Relaxed structures from a DFT study of the coincidence interface of Ru(0001) with O-terminated α-quartz SiO2(0001)

They can include metastable forms and reference structures, such as a clean host or a free molecule. Learned potentials proposed many of the starting structures, and made any amorphous part.

A periodic cell (O48Ru90Si20), relaxed in r2SCAN with the first 25 atoms held:
158
Lattice="9.4652 2.342 0 -6.7608 7.0261 0 0.3336 -0.0335 25.4261" pbc="T T T"
Ru -3.734 7.095 0.798
Ru -0.957 2.433 0.925
Ru 1.743 2.441 0.937
Ru 4.523 2.4 0.893
Ru 7.115 2.352 0.949
Ru -2.284 4.715 0.887
Ru 0.361 4.712 0.915
Ru 3.125 4.713 0.87
Ru 5.851 4.72 0.866
Ru -6.313 7.105 0.884
Ru -0.933 7.088 0.856
Ru 1.768 7.077 0.89
Ru 4.358 7.093 0.885
Si 2.09 1.326 23.532
Si 3.557 6.033 23.529
Si 6.592 3.058 23.551
Si -1.089 5.077 23.626
O 3.452 4.636 24.315
O 6.552 4.449 24.364
O 1.813 2.608 24.466
O -4.709 7.048 24.528
O -1.665 6.231 24.65
O 3.222 7.204 24.628
O 6.249 1.89 24.665
O -0.812 3.856 24.695
Ru 1.76 0.836 2.927
Ru -2.321 3.183 2.938
Ru 3.114 3.182 2.942
Ru 8.519 3.179 2.934
Ru -3.665 5.542 2.899
Ru -0.965 5.545 2.919
Ru 1.75 5.522 2.916
Ru 4.46 5.531 2.917
Ru -2.304 7.861 2.917
Ru 3.084 7.876 2.949
Ru 0.397 3.18 2.962
Ru 5.802 3.205 2.953
Ru 0.395 7.866 2.968
Ru 0.397 0.079 5.076
Ru -0.962 2.412 5.082
Ru 1.756 2.411 5.072
Ru 4.448 2.409 5.075
Ru 7.16 2.42 5.085
Ru -2.321 4.758 5.076
Ru 0.4 4.759 5.063
Ru 3.101 4.754 5.077
Ru 5.791 4.764 5.068
Ru -3.655 7.097 5.064
Ru -0.962 7.096 5.071
Ru 1.746 7.088 5.074
Ru 4.456 7.093 5.064
Ru 1.752 0.856 7.216
Ru -2.314 3.201 7.208
Ru 0.394 3.201 7.229
Ru 3.103 3.201 7.214
Ru 5.799 3.199 7.221
Ru 8.508 3.196 7.205
Ru -3.663 5.545 7.209
Ru -0.963 5.542 7.211
Ru 1.748 5.537 7.214
Ru 4.453 5.545 7.228
Ru -2.31 7.881 7.227
Ru 0.388 7.881 7.209
Ru 3.099 7.884 7.218
Ru 0.403 0.097 9.343
Ru -0.973 2.431 9.344
Ru 1.747 2.415 9.348
Ru 0.375 4.769 9.347
Ru 1.741 7.112 9.34
Ru 4.453 7.103 9.347
Ru 4.46 2.412 9.377
Ru 7.147 2.424 9.356
Ru -2.309 4.757 9.366
Ru 3.109 4.762 9.359
Ru 5.804 4.763 9.354
Ru -3.652 7.103 9.352
Ru -0.968 7.104 9.359
Ru 1.769 5.557 11.444
Ru 3.095 7.903 11.427
Ru 1.79 0.854 11.498
Ru -2.329 3.229 11.521
Ru 0.374 3.188 11.458
Ru 3.116 3.209 11.483
Ru 5.802 3.191 11.513
Ru 8.49 3.219 11.45
Ru -3.643 5.548 11.483
Ru 4.444 5.539 11.504
Ru -1.021 5.555 11.509
Ru 0.378 7.871 11.491
Ru -2.312 7.874 11.564
Ru 0.341 0.09 13.442
Ru 0.439 4.755 13.412
Ru -0.919 2.426 13.518
Ru 1.733 2.422 13.49
Ru 7.245 2.429 13.528
Ru 2.985 4.748 13.534
Ru 1.759 7.118 13.47
Ru 4.425 7.157 13.476
Ru 4.449 2.582 13.589
Ru 5.752 4.817 13.591
Ru -3.704 6.988 13.666
Ru -0.81 7.052 13.654
O -2.207 7.919 14.971
O 8.884 2.192 15.222
O 1.572 4.508 15.174
O -4.268 5.559 15.218
O 6.235 5.481 15.325
O 0.519 6.887 15.299
O -0.695 2.447 15.469
O 3.89 3.237 15.455
Si -0.289 1.09 16.245
Si -3.56 4.451 16.204
Si 1.178 5.709 16.221
Si 4.519 2.007 16.27
O 1.269 1.227 16.68
O 5.991 2.424 16.762
O -2.272 5.185 16.849
O 2.468 6.362 16.932
O 0.254 5.082 17.383
O 4.999 6.295 17.448
O 3.692 1.421 17.516
O 8.394 3.049 17.606
Si 2.152 1.293 18.029
Si -1.209 4.952 18.047
Si 6.923 2.599 18.075
Si 3.547 6.08 18.098
O -1.438 3.505 18.717
O 3.323 4.593 18.687
O 0.146 8.195 18.804
O -4.792 6.977 18.884
O 1.757 2.548 18.968
O 6.453 3.747 19.115
O -1.363 6.07 19.203
O 3.38 7.089 19.339
Si -2.219 2.63 19.832
Si 2.429 3.784 19.767
Si -0.709 7.371 19.897
Si -5.512 6.086 20.022
O 4.846 1.207 20.516
O 1.28 4.693 20.463
O 6.123 5.846 20.583
O 2.653 9.127 20.67
O -1.141 2.115 20.922
O 3.353 3.278 20.976
O 0.323 7.022 21.082
O -4.384 5.807 21.154
Si -0.429 0.913 21.73
Si 4.32 2.205 21.668
Si 1.16 5.782 21.664
Si -3.571 4.558 21.783
O 2.614 6.194 22.214
O 5.541 3.012 22.333
O 0.96 1.381 22.383
O -2.128 4.945 22.405
O 3.535 1.368 22.802
O 8.052 2.744 22.907
O 0.36 5.283 22.973
O 5.051 6.286 22.994

A periodic cell (O48Ru90Si20), relaxed in r2SCAN with the first 25 atoms held:
158
Lattice="9.4652 2.342 0 -6.7608 7.0261 0 0.3336 -0.0335 25.4261" pbc="T T T"
Ru -3.734 7.095 0.798
Ru -0.957 2.433 0.925
Ru 1.743 2.441 0.937
Ru 4.523 2.4 0.893
Ru 7.115 2.352 0.949
Ru -2.284 4.715 0.887
Ru 0.361 4.712 0.915
Ru 3.125 4.713 0.87
Ru 5.851 4.72 0.866
Ru -6.313 7.105 0.884
Ru -0.933 7.088 0.856
Ru 1.768 7.077 0.89
Ru 4.358 7.093 0.885
Si 2.09 1.326 23.532
Si 3.557 6.033 23.529
Si 6.592 3.058 23.551
Si -1.089 5.077 23.626
O 3.452 4.636 24.315
O 6.552 4.449 24.364
O 1.813 2.608 24.466
O -4.709 7.048 24.528
O -1.665 6.231 24.65
O 3.222 7.204 24.628
O 6.249 1.89 24.665
O -0.812 3.856 24.695
Ru 1.764 0.83 2.929
Ru -2.317 3.176 2.94
Ru 3.117 3.177 2.943
Ru 8.523 3.173 2.934
Ru -3.661 5.536 2.902
Ru -0.96 5.539 2.925
Ru 1.752 5.517 2.914
Ru 4.461 5.524 2.919
Ru -2.301 7.855 2.916
Ru 3.088 7.869 2.942
Ru 0.401 3.173 2.962
Ru 5.806 3.2 2.954
Ru 0.4 7.858 2.964
Ru -0.952 2.395 5.088
Ru 1.763 2.397 5.072
Ru 4.456 2.397 5.073
Ru 7.17 2.405 5.081
Ru -2.313 4.744 5.063
Ru 0.407 4.749 5.066
Ru 3.109 4.742 5.076
Ru 5.798 4.75 5.072
Ru -6.36 7.087 5.076
Ru -3.648 7.082 5.072
Ru -0.951 7.083 5.072
Ru 1.755 7.075 5.089
Ru 4.461 7.079 5.062
Ru 1.765 0.83 7.215
Ru -2.302 3.177 7.212
Ru 0.407 3.178 7.213
Ru 3.117 3.178 7.209
Ru 5.811 3.177 7.226
Ru 8.52 3.171 7.226
Ru -3.653 5.522 7.211
Ru -0.945 5.523 7.23
Ru 1.758 5.519 7.215
Ru 4.46 5.521 7.234
Ru -2.297 7.861 7.21
Ru 0.406 7.857 7.215
Ru 3.108 7.856 7.224
Ru -0.942 2.393 9.345
Ru 1.76 2.385 9.332
Ru -2.284 4.736 9.349
Ru 0.404 4.739 9.349
Ru 4.464 7.074 9.349
Ru 4.474 2.389 9.375
Ru 7.166 2.379 9.352
Ru 3.107 4.737 9.363
Ru 5.81 4.722 9.355
Ru -6.341 7.075 9.351
Ru -3.631 7.077 9.364
Ru -0.943 7.086 9.364
Ru 1.75 7.075 9.38
Ru -2.299 3.152 11.448
Ru 1.816 0.807 11.48
Ru 5.817 3.145 11.517
Ru 0.404 3.154 11.458
Ru 3.12 3.184 11.489
Ru 8.518 3.169 11.459
Ru -3.626 5.523 11.474
Ru -0.948 5.548 11.521
Ru 1.774 5.537 11.497
Ru 4.441 5.498 11.5
Ru 3.085 7.829 11.459
Ru -2.285 7.856 11.544
Ru 0.424 7.805 11.558
Ru -6.386 7.041 13.435
Ru -0.9 2.422 13.493
Ru 1.741 2.357 13.487
Ru -2.306 4.62 13.498
Ru 0.381 4.696 13.494
Ru 5.835 4.764 13.526
Ru 4.462 7.136 13.457
Ru 7.291 2.396 13.553
Ru 4.424 2.523 13.569
Ru 3.126 4.694 13.628
Ru -3.668 6.958 13.645
Ru -0.866 7.002 13.712
O 1.617 5.138 15.012
O -2.304 8.008 15.006
O -3.075 3.593 15.202
O 2.081 9.134 15.164
O -4.555 5.743 15.308
O 3.572 3.248 15.36
O -0.789 2.364 15.452
O 0.073 7.151 15.466
Si -0.385 1.004 16.216
Si -3.772 4.643 16.236
Si 0.937 6.033 16.221
Si 4.333 2.12 16.256
O 1.145 1.194 16.713
O 5.746 2.696 16.764
O -2.605 5.346 17.104
O 2.129 6.608 17.145
O 0.022 5.066 17.163
O 4.705 6.168 17.214
O 3.559 1.511 17.519
O 8.243 2.975 17.541
Si 2.039 1.282 18.048
Si 6.755 2.634 18.034
Si -1.336 4.956 18.035
Si 3.346 6.102 18.079
O -1.51 3.466 18.64
O 3.098 4.59 18.591
O -0.075 8.183 18.66
O -4.819 6.937 18.871
O 1.629 2.498 19.033
O 6.406 3.729 19.17
O -1.312 5.974 19.289
O 3.453 7.024 19.392
Si -2.232 2.623 19.822
Si 2.349 3.753 19.76
Si -0.723 7.349 19.878
Si -5.504 6.062 20.041
O 1.243 4.648 20.53
O 4.846 1.143 20.566
O 6.134 5.864 20.578
O 2.653 9.112 20.665
O -1.129 2.115 20.891
O 3.397 3.27 20.878
O 0.422 7.07 20.981
O -4.373 5.821 21.177
Si -0.429 0.912 21.715
Si 4.323 2.21 21.652
Si 1.164 5.812 21.656
Si -3.567 4.558 21.789
O 2.624 6.195 22.21
O 5.536 3.02 22.331
O 0.956 1.374 22.382
O -2.122 4.93 22.408
O 3.524 1.403 22.795
O 8.046 2.75 22.891
O 0.341 5.378 22.974
O 5.053 6.281 22.995

A periodic cell (O48Ru92Si20), relaxed in r2SCAN with the first 25 atoms held:
160
Lattice="9.4652 2.342 0 -6.7608 7.0261 0 0.3336 -0.0335 25.4261" pbc="T T T"
Ru -3.734 7.095 0.798
Ru -0.957 2.433 0.925
Ru 1.743 2.441 0.937
Ru 4.523 2.4 0.893
Ru 7.115 2.352 0.949
Ru -2.284 4.715 0.887
Ru 0.361 4.712 0.915
Ru 3.125 4.713 0.87
Ru 5.851 4.72 0.866
Ru -6.313 7.105 0.884
Ru -0.933 7.088 0.856
Ru 1.768 7.077 0.89
Ru 4.358 7.093 0.885
Si 2.09 1.326 23.532
Si 3.557 6.033 23.529
Si 6.592 3.058 23.551
Si -1.089 5.077 23.626
O 3.452 4.636 24.315
O 6.552 4.449 24.364
O 1.813 2.608 24.466
O -4.709 7.048 24.528
O -1.665 6.231 24.65
O 3.222 7.204 24.628
O 6.249 1.89 24.665
O -0.812 3.856 24.695
Ru 1.765 0.842 2.921
Ru -2.318 3.189 2.933
Ru 3.119 3.19 2.935
Ru 5.808 3.213 2.948
Ru 8.524 3.187 2.926
Ru -3.659 5.548 2.894
Ru 1.753 5.529 2.91
Ru 4.464 5.536 2.91
Ru -0.959 5.551 2.915
Ru -2.298 7.87 2.91
Ru 3.09 7.883 2.94
Ru 0.403 3.187 2.955
Ru 0.401 7.872 2.959
Ru 0.406 0.094 5.065
Ru -0.952 2.429 5.071
Ru 1.767 2.428 5.056
Ru 4.458 2.427 5.056
Ru 7.173 2.436 5.068
Ru -2.31 4.777 5.052
Ru 0.411 4.776 5.052
Ru 3.11 4.773 5.065
Ru 5.803 4.782 5.058
Ru -3.646 7.112 5.056
Ru -0.949 7.113 5.066
Ru 1.757 7.104 5.06
Ru 4.467 7.112 5.058
Ru 1.766 0.884 7.199
Ru -2.297 3.23 7.195
Ru 0.407 3.228 7.195
Ru 3.116 3.229 7.188
Ru 5.817 3.228 7.204
Ru 8.523 3.225 7.183
Ru -3.646 5.571 7.198
Ru -0.945 5.57 7.195
Ru 1.758 5.567 7.204
Ru 4.466 5.574 7.195
Ru -2.295 7.907 7.195
Ru 0.409 7.908 7.191
Ru 3.116 7.906 7.204
Ru 0.411 0.109 9.309
Ru -0.941 2.463 9.328
Ru 1.762 2.468 9.309
Ru 4.478 2.458 9.322
Ru 7.166 2.458 9.322
Ru -2.287 4.8 9.34
Ru 0.4 4.799 9.331
Ru 3.129 4.809 9.337
Ru 5.81 4.801 9.313
Ru -3.641 7.14 9.326
Ru -0.939 7.144 9.332
Ru 1.764 7.149 9.33
Ru 4.472 7.136 9.334
Ru 1.754 0.914 11.409
Ru -2.296 3.23 11.441
Ru 3.135 3.256 11.436
Ru 8.523 3.255 11.433
Ru 1.775 5.589 11.44
Ru 0.404 3.231 11.458
Ru 5.834 3.24 11.465
Ru -3.633 5.592 11.506
Ru -0.946 5.616 11.49
Ru 4.482 5.594 11.495
Ru -2.265 7.932 11.457
Ru 0.393 7.929 11.476
Ru 3.138 7.925 11.452
Ru 0.367 0.105 13.447
Ru -0.951 2.49 13.527
Ru 1.801 2.472 13.464
Ru 4.444 2.475 13.469
Ru 7.25 2.48 13.508
Ru -2.174 4.732 13.521
Ru 0.459 4.764 13.457
Ru 3.061 4.811 13.498
Ru 5.835 4.8 13.524
Ru 1.741 7.141 13.455
Ru -3.676 7.315 13.467
Ru 4.405 7.122 13.569
Ru -0.916 7.194 13.82
O 8.744 2.203 15.15
O 1.74 4.474 15.208
O 0.657 6.811 15.216
O 3.543 2.315 15.288
Ru -3.214 5.894 15.268
O -0.898 2.451 15.518
O 5.824 4.77 15.51
O 4.636 7.152 15.653
O -1.801 7.199 15.839
Si -0.526 1.066 16.242
Si 1.097 5.593 16.218
Si 4.348 1.571 16.47
Si 5.46 5.96 16.483
O 1.003 1.161 16.772
O -2.756 4.587 17.038
O 5.531 2.478 17.06
O -0.116 4.939 17.066
O 2.184 6.23 17.227
O 8.085 2.935 17.522
O 3.395 1.152 17.709
O 4.651 5.469 17.765
Si -1.412 4.703 17.984
Si 1.846 0.97 18.124
Si 6.69 2.498 18.174
Si 3.176 5.691 18.379
O -5.142 6.518 18.712
O -1.377 3.315 18.798
O 2.598 4.277 18.848
O 0.004 8.055 18.825
O -1.571 5.941 19.015
O 1.454 2.015 19.302
O 6.427 3.598 19.323
O 3.299 6.696 19.617
Si -0.628 6.98 19.841
Si 7.26 4.838 19.936
Si 2.304 3.2 19.999
Si 3.819 8.148 20.072
O 3.709 2.634 20.519
O 0.608 6.179 20.478
O 6.162 5.782 20.629
O 2.575 8.93 20.746
O -1.12 2.006 21.012
O -1.459 7.676 21.027
O -4.389 5.735 21.1
O 1.51 3.885 21.226
Si 4.523 1.9 21.689
Si 1.27 5.408 21.718
Si -0.418 0.776 21.776
Si -3.556 4.525 21.791
O 2.633 6.109 22.204
O 5.554 2.973 22.317
O 0.992 1.245 22.366
O -2.106 4.912 22.393
O 3.548 1.353 22.838
O 8.064 2.672 22.974
O 0.329 5.473 23.015
O 5.057 6.306 23.015

A periodic cell (O48Ru92Si20), relaxed in r2SCAN with the first 25 atoms held:
160
Lattice="9.4652 2.342 0 -6.7608 7.0261 0 0.3336 -0.0335 25.4261" pbc="T T T"
Ru -3.734 7.095 0.798
Ru -0.957 2.433 0.925
Ru 1.743 2.441 0.937
Ru 4.523 2.4 0.893
Ru 7.115 2.352 0.949
Ru -2.284 4.715 0.887
Ru 0.361 4.712 0.915
Ru 3.125 4.713 0.87
Ru 5.851 4.72 0.866
Ru -6.313 7.105 0.884
Ru -0.933 7.088 0.856
Ru 1.768 7.077 0.89
Ru 4.358 7.093 0.885
Si 2.09 1.326 23.532
Si 3.557 6.033 23.529
Si 6.592 3.058 23.551
Si -1.089 5.077 23.626
O 3.452 4.636 24.315
O 6.552 4.449 24.364
O 1.813 2.608 24.466
O -4.709 7.048 24.528
O -1.665 6.231 24.65
O 3.222 7.204 24.628
O 6.249 1.89 24.665
O -0.812 3.856 24.695
Ru 1.756 0.833 2.923
Ru -2.324 3.179 2.934
Ru 3.11 3.18 2.936
Ru 5.799 3.203 2.949
Ru 8.516 3.176 2.926
Ru -3.671 5.538 2.897
Ru -0.967 5.54 2.918
Ru 1.746 5.52 2.911
Ru 4.454 5.526 2.91
Ru -2.307 7.859 2.91
Ru 3.08 7.873 2.937
Ru 0.393 3.176 2.956
Ru 0.393 7.863 2.961
Ru -2.333 4.748 5.046
Ru -0.971 2.4 5.076
Ru 1.746 2.401 5.059
Ru 4.438 2.402 5.063
Ru 7.152 2.412 5.071
Ru 3.091 4.747 5.062
Ru 0.391 4.752 5.054
Ru 5.782 4.758 5.061
Ru -6.376 7.096 5.071
Ru -3.667 7.088 5.053
Ru -0.968 7.089 5.057
Ru 1.737 7.079 5.068
Ru 4.444 7.086 5.061
Ru 1.732 0.843 7.209
Ru -2.329 3.188 7.198
Ru 0.375 3.187 7.199
Ru 3.084 3.189 7.191
Ru 5.783 3.186 7.204
Ru 8.493 3.184 7.197
Ru -3.684 5.527 7.192
Ru -0.978 5.527 7.191
Ru 1.729 5.527 7.199
Ru 4.432 5.533 7.204
Ru -2.329 7.868 7.187
Ru 0.376 7.87 7.2
Ru 3.083 7.868 7.199
Ru 0.375 0.063 9.335
Ru -0.985 2.398 9.332
Ru 1.717 2.4 9.32
Ru 4.427 2.403 9.334
Ru 7.131 2.408 9.323
Ru -2.336 4.747 9.325
Ru 0.365 4.748 9.324
Ru 3.076 4.742 9.327
Ru 5.771 4.74 9.336
Ru -3.698 7.09 9.313
Ru -0.98 7.094 9.315
Ru 1.72 7.087 9.331
Ru 4.418 7.085 9.341
Ru -2.333 3.171 11.444
Ru 0.343 3.175 11.447
Ru -0.989 5.539 11.446
Ru -2.343 7.857 11.442
Ru 1.731 0.831 11.49
Ru 3.079 3.186 11.458
Ru 5.759 3.167 11.494
Ru 8.488 3.184 11.462
Ru -3.704 5.536 11.461
Ru 1.723 5.525 11.466
Ru 4.411 5.526 11.487
Ru 3.069 7.849 11.47
Ru 0.365 7.861 11.466
Ru 0.36 0.072 13.508
Ru -1.003 2.411 13.524
Ru 1.678 2.419 13.471
Ru 7.141 2.419 13.485
Ru -2.377 4.713 13.451
Ru 0.369 4.72 13.453
Ru 3.003 4.708 13.519
Ru 5.8 4.769 13.479
Ru 1.609 7.02 13.549
Ru -3.67 7.111 13.524
Ru -1.012 7.121 13.485
Ru 4.404 2.416 13.57
Ru 4.489 7.046 13.567
O -3.51 3.974 15.085
O -2.154 7.949 15.147
O 1.391 4.344 15.25
O 9.116 2.426 15.362
O 3.961 3.362 15.385
O -1.091 2.506 15.573
O 1.067 6.979 15.578
Ru 3.018 7.637 15.619
Si 4.525 2.141 16.282
Si 1.322 5.523 16.329
O -4.678 5.963 16.289
Si -0.349 1.37 16.402
Si -3.62 4.766 16.517
O 1.161 1.712 16.833
O 5.987 2.576 16.818
O 2.843 5.925 16.917
O -2.18 5.305 16.997
O 3.648 1.667 17.553
O 0.365 5.198 17.568
O 5.308 6.042 17.641
O 8.415 3.039 17.697
Si 2.134 1.505 18.103
Si 6.914 2.643 18.136
Si -1.125 5.013 18.187
Si 3.829 5.931 18.26
O -1.342 3.529 18.775
O 0.091 8.218 18.825
O -4.807 7.148 18.899
O 3.521 4.57 19.019
O 1.759 2.674 19.152
O 6.492 3.778 19.2
O 3.473 7.184 19.191
O -1.34 6.085 19.37
Si -2.17 2.669 19.878
Si 2.43 3.861 19.988
Si -5.49 6.169 19.982
Si -0.751 7.46 19.975
O 4.77 1.319 20.499
O 1.27 4.868 20.485
O 6.149 5.901 20.57
O 2.638 9.126 20.648
O -1.111 2.15 20.977
O -4.374 5.84 21.11
O 0.271 7.173 21.191
O 3.216 3.325 21.269
Si -0.421 0.903 21.739
Si 4.286 2.228 21.75
Si 1.132 5.918 21.718
Si -3.571 4.6 21.777
O 2.607 6.283 22.228
O 5.55 3.021 22.331
O 0.989 1.349 22.359
O -2.126 4.973 22.399
O 3.568 1.313 22.858
O 8.056 2.736 22.907
O 0.362 5.326 22.995
O 5.041 6.297 22.959

A slab (O48Ru91Si20), relaxed in r2SCAN with the first 25 atoms held:
159
Lattice="9.4652 2.342 0 -6.7608 7.0261 0 0 0 36.5207" pbc="T T F"
Si 2.09 1.326 16.59
Si 6.592 3.058 16.609
Si 3.557 6.033 16.587
Si -1.089 5.077 16.684
O 6.552 4.449 17.423
O 3.452 4.636 17.374
O 1.813 2.608 17.525
O -4.709 7.048 17.586
O 6.249 1.89 17.723
O -1.665 6.231 17.708
O 3.222 7.204 17.686
O -0.812 3.856 17.753
Ru -3.401 7.061 19.283
Ru -0.599 7.055 19.341
Ru 7.449 2.318 19.434
Ru -0.624 2.4 19.409
Ru 2.076 2.408 19.421
Ru 4.856 2.367 19.378
Ru -1.95 4.682 19.372
Ru 0.694 4.678 19.4
Ru 3.458 4.68 19.354
Ru 6.185 4.686 19.35
Ru 2.101 7.044 19.374
Ru -5.979 7.071 19.368
Ru 4.692 7.06 19.369
Ru 1.461 2.161 6.106
Ru 0.835 4.697 6.321
Ru -6.403 6.979 6.442
Ru 7.575 3.606 6.48
Ru -2.3 4.736 6.58
Ru 1.806 7.082 6.65
Ru 4.472 7.314 6.601
Ru 5.58 4.928 6.749
Ru 3.835 2.667 6.763
Ru -1.151 6.663 7.031
Ru 3.2 5.101 7.146
Ru -3.922 7.328 7.083
Ru -0.588 2.989 7.159
O 8.728 2.615 8.045
O -2.156 8.145 8.057
O -3.006 3.671 8.197
O 1.461 4.677 8.238
O 0.493 7.059 8.199
O -4.585 5.757 8.399
O 3.653 3.335 8.602
O -0.57 2.695 9.043
Si 0.992 5.883 9.248
Si -3.755 4.652 9.291
Si -0.255 1.149 9.379
Si 4.485 2.168 9.367
O 1.306 1.055 9.784
O 5.925 2.684 9.837
O 2.219 6.466 10.108
O -2.668 5.393 10.206
O 4.777 6.083 10.228
O -0.094 5.318 10.272
O 3.712 1.514 10.617
O 8.408 2.872 10.632
Si 2.18 1.295 11.122
Si 6.902 2.604 11.128
Si 3.424 6.078 11.113
Si -1.404 5.047 11.163
O -1.496 3.542 11.734
O 3.213 4.607 11.722
O 0.001 8.159 11.753
O 1.687 2.56 12.007
O -4.673 7.015 12.036
O 6.531 3.726 12.223
O 3.494 7.12 12.325
O -1.401 6.042 12.424
Si 2.362 3.784 12.83
Si -2.188 2.653 12.903
Si -0.728 7.396 12.98
Si -5.47 6.1 13.097
O 1.234 4.71 13.528
O 4.857 1.255 13.598
O -3.334 3.502 13.646
O 2.663 9.136 13.688
O -1.074 2.162 13.961
O 3.322 3.285 14.01
O 0.389 7.094 14.099
O -4.397 5.788 14.261
Si 4.305 2.244 14.741
Si 1.159 5.821 14.719
Si -0.418 0.918 14.767
Si -3.567 4.54 14.863
O 2.629 6.193 15.254
O 0.969 1.361 15.43
O 5.518 3.057 15.404
O -2.12 4.928 15.46
O 3.531 1.384 15.857
O 8.032 2.748 15.913
O 0.347 5.342 16.021
O 5.059 6.26 16.063
Ru -0.611 0.802 21.411
Ru 2.094 0.802 21.404
Ru -1.986 3.144 21.416
Ru 0.732 3.144 21.438
Ru 3.448 3.147 21.421
Ru 6.138 3.17 21.43
Ru -3.331 5.506 21.379
Ru -0.628 5.506 21.4
Ru 2.084 5.487 21.395
Ru 4.793 5.493 21.395
Ru -1.968 7.826 21.393
Ru 0.731 7.83 21.444
Ru 3.419 7.841 21.422
Ru 2.091 2.371 23.55
Ru 4.784 2.371 23.547
Ru -1.986 4.718 23.535
Ru 0.738 4.719 23.544
Ru 2.083 7.05 23.549
Ru -3.321 7.058 23.542
Ru -0.625 7.058 23.546
Ru 4.79 7.054 23.543
Ru -0.624 2.372 23.564
Ru 7.497 2.381 23.564
Ru 3.437 4.715 23.556
Ru 6.129 4.725 23.551
Ru -6.028 7.064 23.555
Ru -0.618 0.813 25.706
Ru 2.086 0.811 25.711
Ru -1.973 3.157 25.707
Ru 0.731 3.158 25.71
Ru 3.435 3.155 25.708
Ru 6.138 3.156 25.713
Ru -3.326 5.5 25.702
Ru -0.624 5.496 25.699
Ru 2.083 5.497 25.708
Ru 4.787 5.5 25.708
Ru -1.972 7.838 25.708
Ru 0.729 7.839 25.706
Ru 3.436 7.837 25.711
Ru -0.622 2.374 27.838
Ru 2.082 2.374 27.838
Ru 4.788 2.373 27.837
Ru 7.492 2.374 27.84
Ru -1.974 4.717 27.835
Ru 0.729 4.717 27.835
Ru 3.435 4.717 27.84
Ru 6.139 4.717 27.835
Ru -6.03 7.059 27.839
Ru -3.325 7.059 27.837
Ru -0.621 7.057 27.836
Ru 2.083 7.06 27.836
Ru 4.788 7.06 27.836
Ru -0.622 0.814 29.879
Ru 2.083 0.813 29.881
Ru -1.972 3.156 29.878
Ru 0.729 3.156 29.879
Ru 3.436 3.155 29.88
Ru 6.139 3.155 29.879
Ru -3.324 5.498 29.879
Ru -0.624 5.498 29.879
Ru 2.083 5.496 29.879
Ru 4.786 5.496 29.879
Ru -1.974 7.838 29.879
Ru 0.73 7.839 29.879
Ru 3.437 7.839 29.88
